Relaxed structures: amorphous Al60Ba40 oxide

A learned potential made each cell by melting and quenching, and DFT then relaxed it at 0 K.

A cell of the glass, with its volume free (Al26Ba17O56), relaxed in r2SCAN+rVV10:
99
Lattice="11.5982 0 0 0 11.5982 0 0 0 11.5982" pbc="T T T"
O 9.501 1.024 0.243
O 3.642 8.515 0.307
Ba 11.391 10.982 0.295
Al 9.52 2.727 0.444
O 5.239 1.378 0.52
Al 3.062 10.108 0.623
Al 4.544 2.933 0.72
O 5.833 4.177 0.731
Ba 2.825 5.833 0.875
O 10.936 3.743 1.015
O 10.072 7.624 1.206
O 7.532 5.895 1.456
O 6.8 10.838 1.528
O 8.318 3.08 1.646
Al 5.466 0.286 1.837
O 1.781 9.868 1.821
Ba 5.92 8.551 1.906
O 4.072 10.789 2
Al 7.103 4.192 2.05
Al 8.923 6.8 2.222
Ba 1.479 1.721 2.349
O 3.855 3.052 2.317
Al 11.122 4.491 2.624
O 1.06 5.351 2.749
Ba 8.684 0.724 2.914
O 9.762 5.513 3.047
O 11.065 11.508 3.016
Ba 0.346 7.844 3.209
O 8.186 8.025 3.204
Al 2.929 10.131 3.265
O 5.625 1.119 3.455
O 6.293 3.979 3.576
Al 4.932 2.791 3.706
O 11.302 3.134 3.767
O 3.312 8.492 3.894
O 1.967 11.19 4.237
Al 0.228 11.077 4.519
O 7.355 10.589 4.606
Al 7.609 8.81 4.658
O 5.978 8.095 4.771
Al 5.939 0.021 4.914
O 4.498 10.616 4.891
O 3.911 3.223 5.052
Ba 1.592 4.641 5.108
Ba 5.012 5.628 5.201
Al 4.471 8.9 5.18
O 11.228 9.562 5.219
O 9.206 1.93 5.277
Al 10.902 2.261 5.289
Ba 9.05 4.633 5.507
O 11.116 6.686 5.554
O 0.131 0.773 5.737
O 8.69 8.423 5.972
Al 10.456 8.205 6.09
Ba 2.941 1.058 6.231
O 5.841 1.202 6.204
O 11.369 3.463 6.512
Ba 9.14 11.189 6.612
O 2.665 6.152 6.741
O 4.245 8.503 6.924
O 6.445 10.499 7.456
O 5.318 5.928 7.661
Al 6.432 0.671 7.767
Al 3.844 6.881 7.755
O 10.73 8.359 7.824
O 9.075 5.181 7.933
Ba 0.183 5.809 8.004
Al 4.958 9.8 7.995
O 3.593 10.906 8.069
O 8.017 1.142 8.316
Ba 7.496 7.599 8.269
Ba 1.595 9.414 8.597
Ba 10.689 1.867 8.689
O 2.674 1.81 9.041
Ba 5.187 3.694 8.993
O 10.991 10.92 8.971
O 5.342 1.009 9.142
Al 10.281 9.336 9.246
O 3.234 7.254 9.354
Al 3.689 0.422 9.472
O 5.372 9.03 9.499
Al 8.894 4.89 9.607
O 8.641 9.282 9.708
O 0.742 3.842 9.904
O 7.252 5.135 10.073
Al 1.963 2.657 10.431
O 10.077 5.97 10.381
O 9.628 3.525 10.458
Al 4.419 7.949 10.453
O 11.402 8.642 10.461
Ba 7.454 11.376 10.622
O 3.007 10.987 10.734
O 3.406 3.521 11.112
Al 11.257 4.618 11.062
O 5.424 6.824 11.331
Al 10.9 7.237 11.337
O 1.181 1.586 11.545
Al 6.566 5.607 11.563
O 0.597 6.073 11.592

A cell of the glass, with its volume free (Al26Ba18O57), relaxed in r2SCAN+rVV10:
101
Lattice="11.8416 0 0 0 11.8416 0 0 0 11.8416" pbc="T T T"
Ba 8.059 1.103 0.037
O 5.156 1.488 0.132
Al 4.617 3.186 0.12
O 4.82 10.527 0.122
Al 2.168 4.985 0.276
O 2.856 3.359 0.396
Al 3.381 7.735 0.406
Al 4.012 0.25 0.572
O 1.731 7.997 0.872
Al 5.833 9.315 1.042
O 5.471 3.954 1.483
O 4.743 8.019 1.492
O 0.302 11.3 1.495
O 9.498 3.695 1.767
Ba 9.334 8.743 1.8
O 1.465 5.319 1.877
O 11.079 6.914 2.042
Al 0.998 7.06 2.164
O 3.39 0.162 2.258
O 6.84 9.907 2.312
Al 1.557 0.113 2.515
O 8.058 0.73 2.684
Ba 3.032 3.334 2.985
Ba 7.296 3.207 3.062
O 1.017 1.625 3.215
Al 7.187 11.238 3.397
Ba 11.296 4.539 3.505
O 1.769 7.657 3.604
Ba 10.455 0.432 3.695
O 1.789 10.798 3.831
Al 3.827 11.222 3.869
O 5.62 11.763 3.998
Ba 5.202 7.324 4.066
O 8.706 7.782 4.134
O 3.971 9.494 4.211
Al 2.215 9.151 4.302
O 8.35 10.611 4.617
O 4.995 2.603 4.685
O 3.869 5.23 4.781
Al 9.854 6.998 5.241
Al 8.24 9.029 5.321
O 3.61 0.265 5.43
Al 5.221 1.016 5.36
O 6.619 4.594 5.421
O 9.41 5.299 5.41
O 11.555 6.837 5.449
O 1.275 4.017 5.453
Al 4.975 4.081 5.613
Ba 1.537 1.654 6.021
Al 2.616 4.963 6.03
O 1.884 9.004 6.019
O 10.919 0.695 6.114
O 6.757 8.72 6.162
Al 8.031 4.82 6.381
Al 0.986 7.55 6.427
O 9.476 8.343 6.447
O 6.157 0.84 6.784
O 3.841 3.964 6.995
Ba 4.436 9.921 6.966
O 1.924 6.192 7.064
Ba 8.603 0.618 7.449
O 7.62 6.176 7.417
O 8.695 3.664 7.505
Al 6.578 7.627 7.531
Ba 0.405 10.804 7.487
Ba 11.314 4.689 7.591
O 4.905 7.349 7.575
O 0.142 8.232 7.824
Al 10.258 8.344 8.017
O 10.025 9.961 8.666
O 1.483 1.101 8.817
O 10.047 6.845 8.948
Ba 5.134 1.806 8.99
Al 8.382 6.377 9.002
Ba 3.696 5.793 9.069
O 7.525 7.915 9.11
O 3.537 11.046 9.218
Al 8.635 3.474 9.279
O 5.785 9.812 9.337
O 7.697 2.039 9.551
O 10.321 3.453 9.762
Al 2.147 11.771 9.933
O 8.091 5.045 10.059
Al 7.148 9.256 10.212
Al 4.35 9.919 10.283
O 0.992 10.503 10.321
Al 9.826 10.483 10.322
O 5.028 3.932 10.429
Ba 0.745 7.856 10.359
O 3.53 8.431 10.624
O 8.138 10.64 10.567
O 0.968 5.093 10.837
Ba 0.489 2.345 10.9
O 10.589 0.111 10.977
O 2.552 0.53 11.511
O 10.671 9.417 11.492
Al 11.804 10.825 11.721
Ba 10.301 5.201 11.81
Ba 6.159 5.849 11.807
O 3.53 6.043 11.809
O 6.951 8.486 11.782

A cell of the glass, with its volume free (Al26Ba17O56), relaxed in r2SCAN+rVV10:
99
Lattice="11.6841 0 0 0 11.6841 0 0 0 11.6841" pbc="T T T"
O 4.11 3.966 0
Al 11.618 8.491 0.057
Ba 7.652 10.045 0.439
Ba 6.573 5.682 0.635
O 1.261 9.398 0.723
Al 9.464 6.772 1.237
Al 4.167 0.281 1.256
Al 10.448 1.584 1.277
O 8.012 7.738 1.268
O 9.173 0.384 1.422
O 10.845 7.828 1.507
O 3.187 1.728 1.589
Al 3.757 3.449 1.63
O 0.326 0.886 1.85
O 5.705 0.255 2.029
O 2.238 4.124 2.141
O 2.913 11.039 2.162
O 9.935 2.919 2.314
O 3.147 8.07 2.26
O 5.616 9.121 2.272
Al 2.099 9.493 2.255
O 5.262 3.599 2.506
Al 1.896 0.826 2.569
O 9.204 5.702 2.61
Ba 1.167 6.315 2.63
Ba 10.447 10.327 2.762
O 5.63 6.31 2.893
Al 4.711 7.828 2.994
Ba 7.572 1.84 3.144
Al 5.875 10.618 3.159
Al 9.948 4.302 3.394
O 7.625 10.537 3.451
O 1.052 9.476 3.636
Al 5.256 4.78 3.796
Ba 7.77 7.607 3.948
O 11.423 4.867 4.145
O 1.802 1.001 4.298
O 3.735 5.23 4.511
O 5.063 10.771 4.68
O 8.952 3.788 4.76
O 4.768 7.928 4.809
Ba 1.76 3.632 4.951
O 6.236 4.077 5.058
O 2.07 7.294 5.148
Al 1.438 8.879 5.22
O 9.552 9.836 5.189
Al 7.958 10.587 5.179
Al 3.637 6.67 5.464
Al 1.587 0.009 5.718
Al 5.249 9.409 5.739
O 7.838 0.525 5.799
Al 7.757 4.485 5.866
O 6.992 9.365 6.046
O 2.394 10.109 6.035
O 7.897 6.208 6.1
Ba 10.531 6.353 6.218
O 11.598 11.498 6.212
O 0.098 8.647 6.329
Ba 9.911 1.942 6.535
Al 10.69 10.008 6.506
Ba 5.818 2.133 6.862
O 2.569 0.621 7.039
O 0.978 5.444 7.13
O 3.948 6.302 7.135
O 3.404 3.213 7.18
O 7.951 3.566 7.349
O 4.544 9.302 7.318
Al 3.458 10.699 7.543
Al 3.798 4.743 7.887
O 0.79 2.71 7.993
Al 2.402 2.024 8.055
Ba 6.489 7.101 8.097
O 9.972 9.941 8.089
Ba 1.778 7.687 8.217
Ba 7.373 11.031 8.321
O 4.735 0.149 8.415
Al 0.931 4.4 8.471
O 9.166 1.089 8.822
O 10.124 7.169 8.876
O 5.178 4.581 8.959
O 2.681 10.366 9.166
O 2.576 4.845 9.29
Al 9.557 8.771 9.354
O 11.357 4.651 9.639
O 7.822 8.911 9.637
Ba 11.34 0.078 9.669
O 2.602 1.535 9.737
Al 3.625 0.115 9.799
Ba 9.004 3.264 9.898
Al 10.802 6.216 10.192
Al 4.13 5.015 10.332
O 4.675 6.619 10.76
O 0.538 7.157 10.752
O 10.433 9.394 10.798
O 10.769 2.04 11.303
Ba 3.607 8.78 11.267
O 4.339 11.368 11.324
O 9.58 5.873 11.413
Ba 1.288 3.185 11.48

A cell of the glass, with its volume free (Al26Ba17O56), relaxed in r2SCAN+rVV10:
99
Lattice="11.5151 0 0 0 11.5151 0 0 0 11.5151" pbc="T T T"
O 3.87 2.1 0.27
O 10.186 9.659 0.627
Al 3.709 3.774 0.69
Al 6.254 8.006 0.777
Al 8.541 10.17 0.814
O 9.85 3.897 0.947
Al 5.062 1.001 1.033
O 2.044 3.994 1.296
Al 10.441 5.481 1.305
O 7.719 8.709 1.532
O 4.79 4.561 1.747
O 4.05 11.209 1.666
Ba 7.314 4.326 1.822
Ba 0.138 2.206 1.889
O 8.47 11.485 1.948
O 9.07 6.343 2.08
O 5.29 7.563 2.129
O 1.192 11.381 2.082
O 6.164 1.722 2.221
O 2.819 6.558 2.3
Ba 0.576 8.704 2.341
Al 1.806 5.147 2.63
Al 4.526 6.049 2.561
O 0.087 5.449 2.654
Al 8.551 7.807 2.832
Al 2.739 11.149 2.885
Al 7.581 1.065 3.007
O 8.694 2.37 3.364
O 2.712 9.523 3.584
O 9.812 8.674 3.698
Ba 5.432 10.007 3.804
O 5.346 5.643 4.02
O 3.452 0.674 4.101
O 2.374 4.79 4.232
O 7.564 7.702 4.407
Ba 10.039 11.514 4.396
O 7.188 0.26 4.532
Ba 9.948 4.268 4.49
Ba 3.13 7.467 4.982
Ba 5.867 2.778 5.105
Al 6.488 6.369 5.059
Al 9.18 8.267 5.34
O 0.897 1.049 5.526
O 7.548 5.044 5.506
Al 2.708 1.054 5.612
Al 2.422 4.086 5.814
O 9.716 6.709 5.971
O 3.369 2.643 6.051
O 0.685 3.862 6.164
O 9.503 9.736 6.206
O 5.346 6.775 6.349
O 9.963 2.132 6.359
Al 0.19 2.242 6.631
O 5.102 9.437 6.646
Al 8.395 5.803 6.86
O 1.664 8.019 6.925
O 3.057 11.445 6.879
O 3.005 5.253 7.011
Ba 7.523 11.128 7.223
Ba 0.626 10.352 7.312
O 7.241 2.217 7.421
Ba 0.147 6.047 7.408
O 7.528 7.2 7.453
Al 4.527 5.811 7.641
Al 5.883 8.106 7.619
Al 8.895 2.767 7.678
O 9.229 4.546 7.732
Al 4.109 10.429 7.789
O 0.722 1.938 8.262
Al 2.632 7.962 8.373
O 4.298 7.359 8.499
O 5.621 4.943 8.637
O 6.582 9.136 8.883
O 2.892 9.616 8.87
O 5.199 11.272 8.863
O 9.569 1.914 9.099
Ba 5.157 2.289 9.125
Al 11.183 1.365 9.528
O 1.72 6.866 9.472
O 10.791 8.387 9.514
O 11.354 11.137 9.697
Ba 8.337 7.688 9.842
Ba 1.295 4.133 10.227
Al 6.181 10.414 10.226
Al 5.67 5.077 10.411
Al 0.432 7.476 10.472
O 3.887 4.784 10.736
Al 11.057 9.753 10.661
O 7.989 10.393 10.689
O 6.588 3.689 10.934
O 0.407 1.92 11.006
Ba 2.408 11.434 11.042
O 5.987 0.492 11.16
O 6.296 6.547 11.248
Ba 8.291 1.828 11.263
O 1.082 8.926 11.282
O 11.275 6.219 11.432
Ba 3.508 7.608 11.371
O 5.464 9.229 11.363

A cell of the glass, with its volume free (Al26Ba18O57), relaxed in r2SCAN+rVV10:
101
Lattice="11.706 0 0 0 11.706 0 0 0 11.706" pbc="T T T"
O 5.972 2.294 0.371
O 3.91 8.874 0.441
Ba 0.72 1.271 0.619
O 7.343 5.126 0.64
O 2.502 3.744 0.723
Al 11.443 9.076 0.696
Ba 9.564 3.875 0.948
O 10.273 7.748 1.108
Al 2.543 9.807 1.084
O 10.836 10.642 1.066
O 8.629 1.342 1.224
Al 6.267 3.803 1.282
Ba 8.234 10.2 1.253
O 1.242 8.648 1.492
O 4.915 4.703 1.895
Al 3.236 4.296 2.237
Ba 5.952 7.057 2.387
O 2.518 5.899 2.649
Ba 4.561 0.97 2.717
O 7.061 3.099 2.728
O 2.715 10.626 2.652
Al 7.944 1.551 2.845
O 6.915 0.166 3.132
O 0.214 2.026 3.124
Ba 11.473 6.704 3.154
O 7.583 8.822 3.247
O 3.325 3.054 3.437
O 10.006 4.387 3.589
O 4.045 8.461 3.736
Ba 11.253 11.147 3.657
O 9.333 1.632 3.906
Al 10.654 2.791 4.042
Al 3.084 6.943 3.97
Al 2.584 9.471 4
O 8.013 6.344 4.395
O 1.676 7.935 4.454
Al 8.482 8.016 4.471
O 10.218 8.388 4.742
Ba 5.521 3.771 4.897
Al 8.911 4.934 4.923
Ba 6.069 10.104 4.918
O 4.063 5.976 5.026
Ba 1.936 1.94 5.198
O 2.015 10.597 5.237
O 4.715 1.166 5.401
O 11.128 2.977 5.755
O 10.182 10.999 5.831
O 7.884 3.889 5.874
O 8.039 8.817 6.047
O 10.044 5.548 6.209
Al 9.738 9.4 6.215
Ba 8.895 1.309 6.427
Al 4.147 6.335 6.734
Ba 0.461 7.466 6.864
Al 2.515 10.682 6.89
Al 5.112 0.515 6.971
Al 10.586 4.081 7.029
O 4.3 10.618 7.032
O 4.891 7.876 7.059
O 6.784 0.188 7.287
O 2.538 6.077 7.421
O 2.387 3.137 7.481
O 5.142 5.183 7.606
Ba 7.893 6.585 7.566
O 1.921 0.392 7.707
O 10.266 8.904 7.791
O 2.362 9.249 7.923
Al 4.171 9.091 8.04
Al 1.913 4.646 8.116
O 9.579 3.248 8.197
O 0.101 4.763 8.166
O 4.498 1.405 8.349
Al 2.772 1.745 8.45
Ba 6.6 3.08 8.647
Ba 7.893 10.355 8.974
O 9.82 0.484 9.12
Ba 0.137 10.602 9.245
Al 4.958 5.542 9.367
O 5.068 9.452 9.515
Al 9.761 2.155 9.576
O 6.679 5.637 9.647
O 1.806 4.582 9.915
Al 0.018 4.399 9.955
O 4.452 4.052 10.096
O 4.154 6.917 10.083
O 2.512 1.916 10.187
O 8.853 6.994 10.356
O 8.3 2.498 10.501
O 11.111 2.863 10.513
Ba 4.432 0.037 10.657
O 11.554 8.445 10.722
Al 2.973 3.504 10.774
Al 4.947 8.294 10.85
O 11.203 5.599 11.098
Al 7.373 6.368 11.056
Al 10.383 7.161 11.111
O 7.006 11.549 11.051
Al 7.463 1.426 11.611
O 6.469 7.802 11.595
O 2.1 10.993 11.599
Ba 2.126 6.657 11.675

A cell of the glass, with its volume free (Al26Ba17O56), relaxed in r2SCAN+rVV10:
99
Lattice="11.6142 0 0 0 11.6142 0 0 0 11.6142" pbc="T T T"
Al 0.235 5.478 0.181
O 1.622 6.558 0.248
O 8.209 7.421 0.343
Al 6.684 8.282 0.281
Ba 10.17 9.1 0.479
O 9.569 1.593 0.722
Ba 4.953 11.198 0.779
O 0.259 11.529 0.816
O 6.109 4.978 1.117
O 2.296 9.732 1.234
O 6.745 1.405 1.444
Ba 0.781 2.53 1.569
O 5.578 8.665 1.558
Ba 4.684 3.151 1.832
Ba 8.642 4.933 1.779
O 11.424 4.931 1.77
Al 8.402 1.154 1.99
Al 1.214 10.801 2.084
Ba 3.172 7.434 2.213
O 11.443 9.934 2.82
O 2.15 0.375 2.925
O 8.735 11.236 2.943
O 8.575 2.507 3.12
Al 0.118 5.35 3.439
O 5.052 11.265 3.494
O 11.163 7.032 3.685
Ba 6.506 9.18 3.686
O 1.81 5.174 3.834
O 7.811 5.965 3.845
Al 10.272 10.971 3.818
O 4.941 6.735 3.895
Al 3.535 0.312 4.016
O 10.923 1.015 3.967
Al 0.052 8.666 4.115
O 10.781 3.986 4.195
O 3.738 2.049 4.284
Al 9.881 2.457 4.264
Al 6.227 5.63 4.398
O 1.766 8.836 4.437
O 5.566 4.02 4.621
Ba 6.722 1.454 4.736
O 10.436 9.625 5.064
Al 4.265 3.171 5.527
Ba 1.234 1.815 5.598
Al 1.936 5.335 5.593
Al 4.616 7.177 5.57
O 4.535 8.917 5.632
O 2.929 11.272 5.562
Ba 9.538 6.031 5.657
Al 2.832 9.512 5.666
O 9.078 2.018 5.754
O 6.157 6.415 6.08
O 3.057 6.609 6.119
O 2.824 3.919 6.205
O 0.424 5.759 6.337
O 5.158 2.315 6.778
Al 9.452 2.65 7.322
O 2.251 9.037 7.285
O 8.857 4.282 7.404
O 11.226 2.691 7.594
Ba 7.177 8.248 7.63
Al 2.745 7.396 7.677
Ba 6.371 4.41 7.789
Ba 11.326 9.068 7.924
O 10.977 11.582 8.05
Ba 4.182 0.12 8.05
O 4.343 7.106 8.346
O 8.007 10.55 8.418
Al 0.207 1.419 8.614
O 1.996 1.584 8.651
O 8.866 1.678 8.668
Ba 11.051 5.115 8.656
Al 9.344 0.002 8.806
O 1.624 6.749 8.876
O 9.142 7.362 8.906
O 5.519 9.5 9.102
Ba 2.866 4.151 9.401
Al 4.677 8.1 9.718
Al 6.79 10.591 9.743
O 5.98 0.488 9.948
O 5.241 4.293 10.116
Al 2.039 1.224 10.449
O 0.212 1.428 10.387
O 7.824 5.194 10.421
Al 1.682 7.505 10.435
O 9.734 11.109 10.45
O 2.762 11.265 10.427
Al 8.869 6.611 10.483
O 0.707 8.991 10.477
O 3.206 8.468 10.591
Ba 7.374 2.397 10.674
O 0.675 4.185 10.748
O 5.793 7.189 10.746
Al 6.159 5.428 11.059
O 10.496 6.358 11.108
Al 2.126 9.846 11.118
O 7.148 9.842 11.269
Al 10.65 0.601 11.402
O 2.859 2.235 11.586
